Relaxed structures from a DFT study of the gas-phase addition RuO4 + Si2H6 → RuO2(SiH3O)2

They can include metastable forms and fragments. Learned potentials proposed many of the starting structures.

A free molecule (6 H, 4 O, 1 Ru and 2 Si atoms, singlet), relaxed in ωB97X-D3(BJ):
13
pbc="F F F"
Ru 0.162 -1.362 -0.832
O -0.877 -2.583 -0.464
O 0.838 -1.061 -2.303
O -0.483 0.243 -0.111
Si -1.696 1.087 -0.879
H -1.096 2.027 -1.857
H -2.574 0.123 -1.593
H -2.453 1.822 0.16
O 1.476 -1.256 0.477
Si 1.603 -0.007 1.589
H 1.864 1.301 0.942
H 2.801 -0.401 2.374
H 0.435 0.068 2.498

A free molecule (6 H, 4 O, 1 Ru and 2 Si atoms, triplet), relaxed in ωB97X-D3(BJ):
13
pbc="F F F"
Ru 1.54 -0.089 0.612
O 2.124 1.126 -0.404
O 2.393 -0.203 2.029
O 1.054 -1.646 -0.246
Si -0.489 -2.065 -0.731
H -0.339 -3.325 -1.496
H -1.051 -1.001 -1.598
H -1.356 -2.276 0.452
O -0.205 0.506 0.878
Si -0.781 1.944 0.251
H -0.713 1.919 -1.23
H -2.19 2.033 0.701
H 0.013 3.077 0.783
